Relaxed structures from a DFT study of N2 adsorbed on fluorinated α-Al2O3(0001), with 15.3 bridging F per nm²

They can include metastable forms and reference structures, such as a clean host or a free molecule. Learned potentials proposed many of the starting structures, and made any amorphous part.

A slab (Al42F42N2O42), relaxed in r2SCAN+rVV10 with the first 28 atoms held:
128
Lattice="12.5758 0 0 -6.2879 10.891 0 0 0 23" pbc="T T F"
F 10.91 0.639 5
F 1.387 1.123 5.001
F 3.873 1.349 5.001
F 6.419 2.195 5.001
F 9.472 2.679 5
F -0.618 2.905 5
F 1.928 3.751 5
F 4.981 4.235 5
F 7.466 4.461 5
F -2.563 5.307 5
F 0.489 5.791 5
F 2.975 6.017 5
F 5.521 6.863 5
F -4.002 7.347 5
F -1.516 7.573 5
F 1.03 8.419 5.001
F 4.082 8.903 5
F 6.568 9.129 5
F -3.462 9.975 5
F -0.409 10.459 5
F 2.077 10.684 5
Al 5.391 1.038 5.824
Al 0.899 2.593 5.824
Al 8.984 4.149 5.824
Al 4.492 5.705 5.824
Al 0.001 7.261 5.824
Al -4.49 8.817 5.824
Al 3.594 10.373 5.824
Al 2.696 0.519 6.153
Al 10.78 2.075 6.152
Al 6.289 3.631 6.153
Al 1.797 5.186 6.152
Al -2.694 6.742 6.152
Al 5.391 8.298 6.152
Al 0.899 9.854 6.153
O 4.28 0.076 7.066
O 6.778 0.556 7.066
O 9.605 0.924 7.066
O -0.212 1.632 7.066
O 2.287 2.112 7.066
O 5.113 2.48 7.066
O 7.873 3.188 7.066
O 10.371 3.668 7.066
O 0.622 4.036 7.066
O 3.382 4.744 7.066
O 5.88 5.224 7.066
O 8.707 5.592 7.065
O -1.11 6.3 7.066
O 1.388 6.78 7.066
O 4.215 7.147 7.066
O 6.975 7.856 7.066
O -3.103 8.336 7.066
O -0.276 8.703 7.066
O 2.483 9.412 7.066
O 4.982 9.891 7.066
O -4.768 10.259 7.066
Al 0.001 0 7.881
Al 8.085 1.556 7.881
Al 3.594 3.112 7.881
Al -0.897 4.668 7.881
Al 7.187 6.224 7.88
Al 2.696 7.78 7.881
Al -1.796 9.335 7.881
Al 5.39 1.037 8.426
Al 0.899 2.593 8.426
Al 8.984 4.149 8.425
Al 4.492 5.705 8.425
Al 0.001 7.261 8.425
Al -4.491 8.817 8.426
Al 3.594 10.373 8.426
O 8.362 0.113 9.242
O 11.188 0.482 9.242
O 1.112 0.961 9.242
O 3.87 1.669 9.242
O 6.697 2.038 9.241
O 9.197 2.517 9.242
O -0.621 3.225 9.242
O 2.206 3.594 9.241
O 4.706 4.073 9.241
O 7.464 4.78 9.241
O -2.285 5.15 9.242
O 0.214 5.629 9.241
O 2.972 6.336 9.241
O 5.799 6.706 9.241
O 8.299 7.185 9.241
O -1.519 7.892 9.242
O 1.307 8.262 9.242
O 3.807 8.74 9.242
O 6.565 9.448 9.242
O -3.184 9.818 9.242
O -0.684 10.296 9.242
Al 2.696 0.519 10.163
Al 10.78 2.075 10.163
Al 6.289 3.63 10.161
Al 1.797 5.187 10.161
Al -2.694 6.742 10.163
Al 5.391 8.298 10.163
Al 0.899 9.854 10.163
Al 0.001 0 10.477
Al 8.085 1.556 10.476
Al 3.594 3.111 10.477
Al -0.897 4.668 10.476
Al 7.188 6.224 10.475
Al 2.696 7.78 10.476
Al -1.796 9.336 10.476
F 7.057 0.401 11.31
F 9.6 1.243 11.311
F -0.485 1.469 11.31
F 2.565 1.957 11.31
F 5.109 2.8 11.31
F 7.6 3.025 11.31
F -1.926 3.513 11.31
F 0.618 4.355 11.31
F 3.108 4.582 11.308
F 6.159 5.069 11.309
F 8.702 5.91 11.31
F -1.383 6.136 11.31
F 1.668 6.624 11.311
F 4.21 7.464 11.309
F 6.701 7.691 11.311
F -2.824 8.18 11.31
F -0.281 9.022 11.311
F 2.21 9.248 11.31
F 5.259 9.736 11.31
F -4.773 10.578 11.311
F -2.282 10.804 11.311
N 4.473 4.73 14.027
N 4.771 5.781 14.038

A slab (Al42F42N2O42), relaxed in r2SCAN+rVV10 with the first 28 atoms held:
128
Lattice="12.5758 0 0 -6.2879 10.891 0 0 0 23" pbc="T T F"
F 10.91 0.639 5
F 1.387 1.123 5.001
F 3.873 1.349 5.001
F 6.419 2.195 5.001
F 9.472 2.679 5
F -0.618 2.905 5
F 1.928 3.751 5
F 4.981 4.235 5
F 7.466 4.461 5
F -2.563 5.307 5
F 0.489 5.791 5
F 2.975 6.017 5
F 5.521 6.863 5
F -4.002 7.347 5
F -1.516 7.573 5
F 1.03 8.419 5.001
F 4.082 8.903 5
F 6.568 9.129 5
F -3.462 9.975 5
F -0.409 10.459 5
F 2.077 10.684 5
Al 5.391 1.038 5.824
Al 0.899 2.593 5.824
Al 8.984 4.149 5.824
Al 4.492 5.705 5.824
Al 0.001 7.261 5.824
Al -4.49 8.817 5.824
Al 3.594 10.373 5.824
Al 2.696 0.519 6.153
Al 10.78 2.075 6.152
Al 6.289 3.631 6.153
Al 1.797 5.186 6.152
Al -2.694 6.742 6.152
Al 5.391 8.298 6.152
Al 0.899 9.854 6.153
O 4.28 0.076 7.066
O 6.778 0.556 7.066
O 9.605 0.924 7.066
O -0.212 1.632 7.066
O 2.287 2.112 7.066
O 5.114 2.48 7.066
O 7.873 3.188 7.066
O 10.371 3.668 7.066
O 0.622 4.036 7.066
O 3.382 4.744 7.065
O 5.88 5.224 7.066
O 8.707 5.592 7.066
O -1.11 6.3 7.066
O 1.389 6.78 7.066
O 4.215 7.147 7.066
O 6.975 7.856 7.066
O -3.103 8.336 7.066
O -0.276 8.704 7.066
O 2.483 9.412 7.066
O 4.982 9.891 7.066
O -4.767 10.259 7.066
Al 0.001 0 7.88
Al 8.085 1.556 7.881
Al 3.594 3.112 7.881
Al -0.897 4.668 7.881
Al 7.187 6.224 7.881
Al 2.696 7.779 7.881
Al -1.796 9.335 7.881
Al 5.39 1.037 8.426
Al 0.899 2.593 8.425
Al 8.983 4.15 8.425
Al 4.493 5.705 8.426
Al 0.001 7.261 8.426
Al -4.49 8.817 8.426
Al 3.594 10.372 8.425
O 8.362 0.113 9.242
O 11.188 0.482 9.241
O 1.113 0.961 9.242
O 3.87 1.668 9.242
O 6.697 2.038 9.242
O 9.197 2.517 9.241
O -0.621 3.225 9.241
O 2.206 3.594 9.241
O 4.706 4.073 9.242
O 7.463 4.78 9.242
O -2.286 5.15 9.242
O 0.214 5.629 9.242
O 2.972 6.336 9.241
O 5.799 6.706 9.242
O 8.299 7.185 9.242
O -1.52 7.892 9.242
O 1.307 8.262 9.242
O 3.807 8.74 9.242
O 6.565 9.448 9.242
O -3.184 9.818 9.242
O -0.684 10.296 9.242
Al 2.696 0.519 10.163
Al 10.78 2.075 10.159
Al 6.289 3.631 10.163
Al 1.798 5.186 10.162
Al -2.694 6.742 10.163
Al 5.39 8.298 10.163
Al 0.899 9.854 10.163
Al 0.001 0 10.476
Al 8.085 1.556 10.476
Al 3.594 3.112 10.476
Al -0.897 4.668 10.477
Al 7.187 6.224 10.476
Al 2.695 7.779 10.476
Al -1.796 9.335 10.476
F 7.057 0.401 11.311
F 9.601 1.243 11.31
F -0.485 1.47 11.308
F 2.565 1.958 11.311
F 5.109 2.798 11.311
F 7.6 3.024 11.31
F -1.929 3.512 11.308
F 0.619 4.351 11.308
F 3.108 4.58 11.31
F 6.159 5.069 11.31
F 8.702 5.91 11.31
F -1.383 6.136 11.311
F 1.667 6.624 11.31
F 4.21 7.466 11.311
F 6.701 7.692 11.31
F -2.825 8.181 11.31
F -0.281 9.022 11.311
F 2.21 9.248 11.311
F 5.26 9.737 11.31
F -4.773 10.579 11.311
F -2.282 10.804 11.311
N -0.509 3.389 14.055
N -0.399 2.33 14.302

A slab (Al42F42N2O42), relaxed in r2SCAN+rVV10 with the first 28 atoms held:
128
Lattice="12.5758 0 0 -6.2879 10.891 0 0 0 23" pbc="T T F"
F 10.91 0.639 5
F 1.387 1.123 5.001
F 3.873 1.349 5.001
F 6.419 2.195 5.001
F 9.472 2.679 5
F -0.618 2.905 5
F 1.928 3.751 5
F 4.981 4.235 5
F 7.466 4.461 5
F -2.563 5.307 5
F 0.489 5.791 5
F 2.975 6.017 5
F 5.521 6.863 5
F -4.002 7.347 5
F -1.516 7.573 5
F 1.03 8.419 5.001
F 4.082 8.903 5
F 6.568 9.129 5
F -3.462 9.975 5
F -0.409 10.459 5
F 2.077 10.684 5
Al 5.391 1.038 5.824
Al 0.899 2.593 5.824
Al 8.984 4.149 5.824
Al 4.492 5.705 5.824
Al 0.001 7.261 5.824
Al -4.49 8.817 5.824
Al 3.594 10.373 5.824
Al 2.696 0.519 6.153
Al 10.78 2.075 6.152
Al 6.289 3.631 6.152
Al 1.797 5.186 6.152
Al -2.694 6.742 6.152
Al 5.391 8.298 6.152
Al 0.899 9.854 6.152
O 4.28 0.076 7.066
O 6.778 0.556 7.066
O 9.605 0.924 7.066
O -0.212 1.632 7.066
O 2.287 2.112 7.066
O 5.113 2.48 7.066
O 7.873 3.188 7.066
O 10.371 3.668 7.066
O 0.622 4.036 7.066
O 3.381 4.744 7.065
O 5.88 5.224 7.066
O 8.707 5.592 7.065
O -1.11 6.3 7.066
O 1.389 6.78 7.066
O 4.215 7.148 7.066
O 6.975 7.856 7.066
O -3.103 8.336 7.066
O -0.276 8.703 7.066
O 2.483 9.412 7.066
O 4.982 9.891 7.066
O -4.767 10.259 7.066
Al 0.001 0 7.881
Al 8.085 1.556 7.881
Al 3.594 3.112 7.881
Al -0.897 4.668 7.881
Al 7.187 6.224 7.88
Al 2.696 7.779 7.881
Al -1.796 9.335 7.881
Al 5.39 1.037 8.425
Al 0.899 2.593 8.426
Al 8.984 4.149 8.425
Al 4.492 5.705 8.425
Al 0.001 7.261 8.425
Al -4.491 8.817 8.425
Al 3.594 10.373 8.426
O 8.362 0.113 9.242
O 11.189 0.483 9.242
O 1.113 0.961 9.242
O 3.87 1.669 9.242
O 6.697 2.038 9.241
O 9.197 2.517 9.242
O -0.621 3.224 9.241
O 2.206 3.594 9.242
O 4.706 4.073 9.241
O 7.464 4.78 9.241
O -2.285 5.15 9.241
O 0.214 5.629 9.241
O 2.972 6.337 9.241
O 5.799 6.706 9.241
O 8.299 7.185 9.242
O -1.519 7.892 9.242
O 1.307 8.262 9.242
O 3.808 8.741 9.242
O 6.565 9.448 9.242
O -3.184 9.818 9.242
O -0.684 10.296 9.242
Al 2.696 0.519 10.163
Al 10.78 2.075 10.163
Al 6.289 3.63 10.159
Al 1.797 5.187 10.162
Al -2.694 6.742 10.163
Al 5.391 8.298 10.163
Al 0.899 9.854 10.163
Al 0.001 0 10.476
Al 8.085 1.557 10.476
Al 3.593 3.112 10.477
Al -0.897 4.668 10.476
Al 7.187 6.224 10.475
Al 2.696 7.78 10.476
Al -1.796 9.335 10.476
F 7.056 0.402 11.31
F 9.6 1.243 11.311
F -0.485 1.469 11.31
F 2.565 1.957 11.31
F 5.11 2.797 11.309
F 7.598 3.025 11.31
F -1.926 3.513 11.31
F 0.618 4.354 11.31
F 3.11 4.583 11.308
F 6.156 5.069 11.307
F 8.701 5.91 11.31
F -1.383 6.136 11.31
F 1.667 6.625 11.31
F 4.21 7.465 11.311
F 6.701 7.691 11.311
F -2.825 8.18 11.31
F -0.281 9.022 11.31
F 2.21 9.248 11.31
F 5.26 9.736 11.31
F -4.772 10.578 11.31
F -2.282 10.804 11.31
N 4.694 4.078 14.12
N 5.691 4.47 14.331
